Relaxed surfaces of Ca3MgSn3 (C2/m)

Miller indices refer to the conventional cell with roughly a = 11.6 Å, b = 4.8 Å, c = 15.2 Å, beta = 109.7°. A slab's termination, or an adsorbate's site, needn't be the most stable one. Unless it was free, the lattice is the bulk crystal's, which may come from another functional.

A (11-6) slab (30 Ca, 10 Mg and 30 Sn atoms), relaxed in r2SCAN+rVV10:
70
Lattice="6.3509 0 0 3.1772 28.5015 0 0 0 28.0381" pbc="T T F"
Ca 2.9 5.445 7.763
Sn 6.068 6.56 8.064
Sn 3.11 2.245 8.216
Ca 6.249 3.319 8.6
Ca 7.852 27.9 8.974
Sn 4.43 26.186 9.112
Mg 8.61 21.842 9.483
Ca 7.375 9.197 9.693
Mg 1.645 0.411 9.921
Sn 8.555 24.603 9.978
Sn 4.225 10.356 10.198
Ca 5.326 23.108 10.178
Sn 1.24 5.998 10.468
Ca 3.818 19.036 10.527
Ca 4.424 7.154 10.877
Sn 6.839 20.167 10.905
Sn 4.031 15.986 11.046
Ca 2.987 3.315 11.244
Sn 5.812 1.588 11.335
Mg 6.391 25.862 11.38
Ca 7.161 16.92 11.631
Ca 5.486 13.088 11.724
Sn 6.788 28.49 12.219
Mg 6.271 4.224 12.291
Sn 2.334 14.122 12.381
Ca 3.297 26.793 12.352
Sn 5.838 9.793 12.563
Ca 8.33 22.976 12.807
Ca 2.647 10.909 13.032
Sn 2.237 19.739 13.255
Sn 5.102 24.138 13.316
Mg 1.4 1.147 13.531
Ca 1.26 7.126 13.466
Sn 4.078 5.408 13.596
Ca 5.338 20.845 13.837
Ca 3.787 16.847 14.201
Sn 1.87 3.783 14.442
Mg 4.549 8.043 14.507
Ca 4.688 2.064 14.572
Sn 4.024 13.554 14.722
Sn 6.889 17.953 14.783
Ca 6.479 26.783 15.006
Ca 7.147 14.716 15.231
Sn 3.288 27.899 15.475
Mg 6.028 4.966 15.748
Ca 5.828 10.899 15.686
Sn 6.791 23.57 15.657
Sn 2.337 9.202 15.819
Ca 3.639 24.604 16.315
Ca 8.315 20.772 16.407
Sn 6.487 7.603 16.703
Mg 2.734 11.83 16.658
Ca 2.962 5.875 16.794
Sn 5.095 21.706 16.992
Sn 2.287 17.525 17.133
Ca 1.525 2.036 17.161
Ca 5.308 18.656 17.511
Sn 4.709 3.193 17.57
Sn 4.901 27.337 17.84
Ca 3.799 14.584 17.86
Mg 4.303 8.78 18.117
Sn 6.922 13.089 18.061
Ca 8.102 28.495 18.345
Mg 6.867 15.85 18.555
Sn 4.695 11.506 18.927
Ca 1.274 9.792 19.064
Ca 6.05 5.872 19.439
Sn 2.839 6.945 19.822
Sn 6.231 2.63 19.974
Ca 3.049 3.746 20.275
